Relaxed structures: C2/m Al2O3(100) on Pca21 CoAsS(010)

2 cells of Al2O3(100) on 1 of CoAsS(010), with [001] along [001]; the film is strained by −1.3% and −4.5% in the plane and +2.9% along its normal. The learned potential PET-MAD placed the film on the substrate, for up to three pairs of terminations. DFT then relaxed up to 6 Å on each side of the interface, with the rest of the substrate held and the rest of the film rigid, and the same atoms of each slab alone.

The interface (32 Al, 16 As, 16 Co, 48 O and 16 S atoms), relaxed in r2SCAN+rVV10:
128
Lattice="5.5386 0 0 0 5.544 0 0 0 60.48" pbc="T T F"
S 0.743 3.475 7.801
S 3.513 4.838 7.799
Co 2.736 2.874 8.478
Co 5.507 5.437 8.479
As 2.103 0.671 8.989
As 4.87 2.096 8.988
As 2.1 3.445 10.551
As 4.869 4.868 10.551
Co 2.765 0.044 11.25
Co 5.533 2.726 11.25
S 0.677 0.662 11.841
S 3.446 2.109 11.843
S 0.666 3.426 13.292
S 3.435 4.89 13.292
Co 2.772 2.801 13.903
Co 0.003 5.515 13.903
As 2.119 0.664 14.621
As 4.888 2.108 14.621
As 2.119 3.436 16.067
As 4.888 4.88 16.067
Co 2.772 0.029 16.784
Co 0.003 2.743 16.784
S 0.666 0.654 17.395
S 3.435 2.118 17.395
S 0.666 3.426 18.842
S 3.435 4.89 18.842
Co 2.772 2.801 19.454
Co 0.003 5.515 19.454
As 2.119 0.664 20.171
As 4.888 2.108 20.171
As 2.119 3.436 21.617
As 4.888 4.88 21.617
Co 2.772 0.029 22.334
Co 0.003 2.743 22.334
S 0.666 0.654 22.946
S 3.435 2.118 22.946
S 0.662 3.432 24.396
S 3.43 4.888 24.394
Co 2.761 2.815 25.016
Co 5.526 5.505 25.008
As 2.088 0.674 25.687
As 4.866 2.105 25.697
As 2.121 3.452 27.242
As 4.891 4.888 27.245
Co 2.749 0.1 27.754
Co 5.525 2.693 27.772
S 0.775 0.719 28.404
S 3.534 2.074 28.438
O 2.236 0.805 31.14
O 4.692 0.804 31.108
O 2.229 3.602 31.096
O 4.704 3.601 31.068
Al 3.465 2.203 31.275
Al 3.469 4.973 31.373
Al 0.686 0.815 31.991
Al 0.689 3.592 31.978
O 0.666 2.208 33.042
O 0.665 4.971 33.05
O 3.49 2.211 33.141
O 3.493 4.97 33.179
Al 3.455 0.829 34.181
Al 3.455 3.58 34.195
Al 0.748 2.205 34.938
Al 0.75 4.976 34.94
O 1.936 0.821 35.015
O 1.935 3.588 35.024
O 4.953 0.82 35.134
O 4.955 3.588 35.14
O 0.587 2.206 36.929
O 0.587 4.978 36.929
Al 4.784 0.815 37.111
O 3.59 2.2 37.063
Al 4.784 3.587 37.111
O 3.59 4.971 37.063
Al 2.073 2.194 37.916
Al 2.073 4.966 37.916
O 2.029 0.808 38.955
O 4.91 0.822 38.984
O 2.029 3.58 38.955
O 4.91 3.594 38.984
Al 4.869 2.209 40.024
Al 4.869 4.981 40.024
Al 2.157 0.816 40.829
Al 2.157 3.588 40.829
O 3.35 2.202 40.875
O 3.35 4.974 40.875
O 0.814 2.199 41.011
O 0.814 4.971 41.011
O 1.994 0.82 42.796
O 1.994 3.592 42.796
O 4.997 0.814 42.929
O 4.997 3.585 42.929
Al 0.652 2.201 42.977
Al 0.652 4.973 42.977
Al 3.48 0.808 43.783
Al 3.48 3.58 43.783
O 3.436 2.194 44.822
O 3.436 4.966 44.822
O 0.779 2.208 44.851
O 0.779 4.98 44.851
Al 0.737 0.823 45.89
Al 0.737 3.595 45.89
O 4.757 0.816 46.741
Al 3.564 2.202 46.696
O 4.757 3.588 46.741
Al 3.564 4.974 46.696
O 2.221 0.813 46.878
O 2.221 3.584 46.878
O 3.394 2.196 48.655
O 3.394 4.968 48.655
O 0.876 2.195 48.762
O 0.876 4.967 48.762
Al 2.061 0.81 48.863
Al 2.061 3.582 48.863
Al 4.897 2.196 49.593
Al 4.897 4.968 49.593
O 4.86 0.81 50.62
O 4.86 3.582 50.62
O 2.146 0.811 50.756
O 2.146 3.583 50.756
Al 2.132 2.197 51.827
Al 2.132 4.969 51.827
Al 4.891 0.812 52.444
Al 4.891 3.584 52.444
O 0.58 2.198 52.689
O 3.67 2.198 52.714
O 0.58 4.97 52.689
O 3.67 4.97 52.714

The strained slab of C2/m Al2O3(100) alone (32 Al and 48 O atoms), relaxed in r2SCAN+rVV10:
80
Lattice="5.5386 0 0 0 5.544 0 0 0 35.84" pbc="T T F"
O 2.198 0.824 7.129
O 4.652 0.824 7.101
O 2.198 3.596 7.129
O 4.652 3.596 7.101
Al 3.429 2.21 7.367
Al 3.429 4.982 7.367
Al 0.648 0.824 7.989
Al 0.648 3.596 7.989
O 0.632 2.21 9.057
O 0.632 4.982 9.057
O 3.457 2.211 9.191
O 3.457 4.983 9.191
Al 3.423 0.825 10.217
Al 3.423 3.597 10.217
O 1.903 0.826 11.041
Al 0.718 2.211 10.953
O 1.903 3.598 11.041
Al 0.718 4.983 10.953
O 4.925 0.825 11.156
O 4.925 3.597 11.156
O 0.559 2.212 12.945
O 0.559 4.984 12.945
Al 4.755 0.821 13.127
O 3.561 2.205 13.079
Al 4.755 3.593 13.127
O 3.561 4.978 13.079
Al 2.044 2.2 13.933
Al 2.044 4.972 13.933
O 2 0.814 14.972
O 4.881 0.828 15.001
O 2 3.586 14.972
O 4.881 3.6 15.001
Al 4.84 2.215 16.041
Al 4.84 4.987 16.041
Al 2.128 0.822 16.846
Al 2.128 3.594 16.846
O 3.322 2.208 16.891
O 3.322 4.98 16.891
O 0.786 2.204 17.028
O 0.786 4.976 17.028
O 1.966 0.826 18.812
O 1.966 3.598 18.812
O 4.968 0.82 18.946
O 4.968 3.592 18.946
Al 0.624 2.207 18.994
Al 0.624 4.979 18.994
Al 3.451 0.814 19.799
Al 3.451 3.586 19.799
O 3.407 2.2 20.839
O 3.407 4.972 20.839
O 0.75 2.214 20.867
O 0.75 4.986 20.867
Al 0.708 0.829 21.907
Al 0.708 3.601 21.907
Al 3.535 2.208 22.712
Al 3.535 4.98 22.712
O 4.729 0.822 22.758
O 4.729 3.594 22.758
O 2.193 0.819 22.895
O 2.193 3.591 22.895
O 3.365 2.202 24.672
O 3.365 4.974 24.672
O 0.847 2.201 24.779
O 0.847 4.973 24.779
Al 2.032 0.816 24.88
Al 2.032 3.588 24.88
Al 4.868 2.202 25.61
Al 4.868 4.974 25.61
O 4.832 0.816 26.637
O 4.832 3.588 26.637
O 2.117 0.817 26.773
O 2.117 3.589 26.773
Al 2.103 2.203 27.844
Al 2.103 4.975 27.844
Al 4.862 0.818 28.46
Al 4.862 3.59 28.46
O 0.551 2.204 28.705
O 3.641 2.204 28.73
O 0.551 4.976 28.705
O 3.641 4.976 28.73
